Relaxed structures: KOsOBr4

In a sheet of KOsOBr4, one K atom in 4 was replaced by Na, Sr or Ba. All runs used one cell of 28 atoms, in which the atoms and the in-plane lattice relaxed.

A sheet of KOsOBr4, relaxed in r2SCAN:
28
Lattice="-7.3649 7.802 0 -7.3649 -7.802 0 0 0 16.7125" pbc="T T F"
Br -9.206 -5.663 6.566
Br -5.524 -5.663 6.566
Br -9.206 -2.139 6.566
Br -5.524 -2.139 6.566
Br -9.206 2.139 6.566
Br -5.524 2.139 6.566
Br -9.206 5.663 6.566
Br -5.524 5.663 6.566
Os -9.206 -3.901 8.356
O -7.365 -3.901 8.356
Os -5.524 -3.901 8.356
O -3.682 -3.901 8.356
K -11.047 0 8.356
K -7.365 0 8.356
K -3.682 0 8.356
K 0 0 8.356
Os -9.206 3.901 8.356
O -7.365 3.901 8.356
Os -5.524 3.901 8.356
O -3.682 3.901 8.356
Br -9.206 -5.663 10.146
Br -5.524 -5.663 10.146
Br -9.206 -2.139 10.146
Br -5.524 -2.139 10.146
Br -9.206 2.139 10.146
Br -5.524 2.139 10.146
Br -9.206 5.663 10.146
Br -5.524 5.663 10.146

A sheet of KOsOBr4, relaxed in PBEsol:
28
Lattice="-7.3493 7.7006 0 -7.3493 -7.7006 0 0 0 16.7125" pbc="T T F"
Br -9.187 -5.6 6.575
Br -5.512 -5.6 6.575
Br -9.187 -2.101 6.575
Br -5.512 -2.101 6.575
Br -9.187 2.101 6.575
Br -5.512 2.101 6.575
Br -9.187 5.6 6.575
Br -5.512 5.6 6.575
Os -9.187 -3.85 8.356
O -7.349 -3.85 8.356
Os -5.512 -3.85 8.356
O -3.675 -3.85 8.356
K -11.024 0 8.356
K -7.349 0 8.356
K -3.675 0 8.356
K 0 0 8.356
Os -9.187 3.85 8.356
O -7.349 3.85 8.356
Os -5.512 3.85 8.356
O -3.675 3.85 8.356
Br -9.187 -5.6 10.138
Br -5.512 -5.6 10.138
Br -9.187 -2.101 10.138
Br -5.512 -2.101 10.138
Br -9.187 2.101 10.138
Br -5.512 2.101 10.138
Br -9.187 5.6 10.138
Br -5.512 5.6 10.138

Na substituting for K in a sheet of KOsOBr4, 1 in 4, spin-polarized, relaxed in r2SCAN:
28
Lattice="-7.3661 7.6673 0 -7.3661 -7.6673 0 0 0 16.7125" pbc="T T F"
Br -9.162 -5.64 6.594
Br -5.57 -5.64 6.594
Br -9.213 -2.104 6.555
Br -5.519 -2.104 6.555
Br -9.213 2.104 6.555
Br -5.519 2.104 6.555
Br -9.162 5.64 6.594
Br -5.57 5.64 6.594
Os -9.206 -3.855 8.356
Os -5.526 -3.855 8.356
O -7.366 -3.843 8.356
O -3.683 -3.834 8.356
K -11.035 0 8.356
K -7.366 0 8.356
K -3.698 0 8.356
Na 0 0 8.356
O -7.366 3.843 8.356
O -3.683 3.834 8.356
Os -9.206 3.855 8.356
Os -5.526 3.855 8.356
Br -9.162 -5.64 10.119
Br -5.57 -5.64 10.119
Br -9.162 5.64 10.119
Br -5.57 5.64 10.119
Br -9.213 -2.104 10.157
Br -5.519 -2.104 10.157
Br -9.213 2.104 10.157
Br -5.519 2.104 10.157

Na substituting for K in a sheet of KOsOBr4, 1 in 4, spin-polarized, relaxed in PBEsol (doubtful):
28
Lattice="-7.3461 7.5587 0 -7.3461 -7.5587 0 0 0 16.7125" pbc="T T F"
Br -9.134 -5.57 6.601
Br -5.558 -5.57 6.601
Br -9.189 -2.06 6.562
Br -5.503 -2.06 6.562
Br -9.189 2.06 6.562
Br -5.503 2.06 6.562
Br -9.134 5.57 6.601
Br -5.558 5.57 6.601
Os -9.181 -3.797 8.356
O -7.346 -3.784 8.356
Os -5.511 -3.797 8.356
O -3.673 -3.779 8.356
K -11.011 0 8.356
K -7.346 0 8.356
K -3.681 0 8.356
Na 0 0 8.356
Os -9.181 3.797 8.356
O -7.346 3.784 8.356
Os -5.511 3.797 8.356
O -3.673 3.779 8.356
Br -9.134 -5.57 10.112
Br -5.558 -5.57 10.112
Br -9.134 5.57 10.112
Br -5.558 5.57 10.112
Br -9.189 -2.06 10.151
Br -5.503 -2.06 10.151
Br -9.189 2.06 10.151
Br -5.503 2.06 10.151

Sr substituting for K in a sheet of KOsOBr4, 1 in 4, spin-polarized, relaxed in r2SCAN:
28
Lattice="-7.3924 7.6072 0 -7.3924 -7.6072 0 0 0 16.7125" pbc="T T F"
Br -9.217 -2.11 6.549
Br -5.568 -2.11 6.549
Br -9.217 2.11 6.549
Br -5.568 2.11 6.549
Br -9.228 -5.666 6.586
Br -5.557 -5.666 6.586
Br -9.228 5.666 6.586
Br -5.557 5.666 6.586
O -7.392 -3.869 8.356
Os -9.24 -3.846 8.356
Os -5.545 -3.846 8.356
O -3.696 -3.804 8.356
K -10.939 0 8.356
K -7.392 0 8.356
K -3.846 0 8.356
Sr 0 0 8.356
Os -9.24 3.846 8.356
Os -5.545 3.846 8.356
O -3.696 3.804 8.356
O -7.392 3.869 8.356
Br -9.228 -5.666 10.127
Br -5.557 -5.666 10.127
Br -9.228 5.666 10.127
Br -5.557 5.666 10.127
Br -9.217 -2.11 10.164
Br -5.568 -2.11 10.164
Br -9.217 2.11 10.164
Br -5.568 2.11 10.164

Sr substituting for K in a sheet of KOsOBr4, 1 in 4, spin-polarized, relaxed in PBEsol (doubtful):
28
Lattice="-7.374 7.4897 0 -7.374 -7.4897 0 0 0 16.7125" pbc="T T F"
Br -9.198 -5.591 6.597
Br -5.55 -5.591 6.597
Br -9.198 -2.063 6.554
Br -5.55 -2.063 6.554
Br -9.198 2.063 6.554
Br -5.55 2.063 6.554
Br -9.198 5.591 6.597
Br -5.55 5.591 6.597
Os -9.217 -3.783 8.356
O -7.374 -3.802 8.356
Os -5.531 -3.783 8.356
O -3.687 -3.745 8.356
K -10.922 0 8.356
K -7.374 0 8.356
K -3.826 0 8.356
Sr 0 0 8.356
O -3.687 3.745 8.356
Os -9.217 3.783 8.356
O -7.374 3.802 8.356
Os -5.531 3.783 8.356
Br -9.198 -5.591 10.115
Br -5.55 -5.591 10.115
Br -9.198 5.591 10.115
Br -5.55 5.591 10.115
Br -9.198 -2.063 10.158
Br -5.55 -2.063 10.158
Br -9.198 2.063 10.158
Br -5.55 2.063 10.158

Ba substituting for K in a sheet of KOsOBr4, 1 in 4, spin-polarized, relaxed in r2SCAN:
28
Lattice="-7.4023 7.7036 0 -7.4023 -7.7036 0 0 0 16.7125" pbc="T T F"
Br -9.287 -5.675 6.557
Br -5.517 -5.675 6.557
Br -9.221 -2.136 6.559
Br -5.584 -2.136 6.559
Br -9.221 2.136 6.559
Br -5.584 2.136 6.559
Br -9.287 5.675 6.557
Br -5.517 5.675 6.557
Os -9.254 -3.882 8.356
O -7.402 -3.919 8.356
Os -5.551 -3.882 8.356
O -3.701 -3.852 8.356
K -10.954 0 8.356
K -7.402 0 8.356
K -3.851 0 8.356
Ba 0 0 8.356
Os -9.254 3.882 8.356
O -7.402 3.919 8.356
Os -5.551 3.882 8.356
O -3.701 3.852 8.356
Br -9.287 -5.675 10.156
Br -5.517 -5.675 10.156
Br -9.221 -2.136 10.153
Br -5.584 -2.136 10.153
Br -9.221 2.136 10.153
Br -5.584 2.136 10.153
Br -9.287 5.675 10.156
Br -5.517 5.675 10.156

Ba substituting for K in a sheet of KOsOBr4, 1 in 4, spin-polarized, relaxed in PBEsol (doubtful):
28
Lattice="-7.3806 7.5845 0 -7.3806 -7.5845 0 0 0 16.7125" pbc="T T F"
Br -9.256 -5.605 6.568
Br -5.505 -5.605 6.568
Br -9.194 -2.094 6.565
Br -5.567 -2.094 6.565
Br -9.194 2.094 6.565
Br -5.567 2.094 6.565
Br -9.256 5.605 6.568
Br -5.505 5.605 6.568
O -7.381 -3.861 8.356
Os -9.227 -3.826 8.356
Os -5.534 -3.826 8.356
O -3.69 -3.792 8.356
K -10.925 0 8.356
K -7.381 0 8.356
K -3.836 0 8.356
Ba 0 0 8.356
Os -9.227 3.826 8.356
Os -5.534 3.826 8.356
O -3.69 3.792 8.356
O -7.381 3.861 8.356
Br -9.256 -5.605 10.144
Br -5.505 -5.605 10.144
Br -9.194 -2.094 10.147
Br -5.567 -2.094 10.147
Br -9.194 2.094 10.147
Br -5.567 2.094 10.147
Br -9.256 5.605 10.144
Br -5.505 5.605 10.144
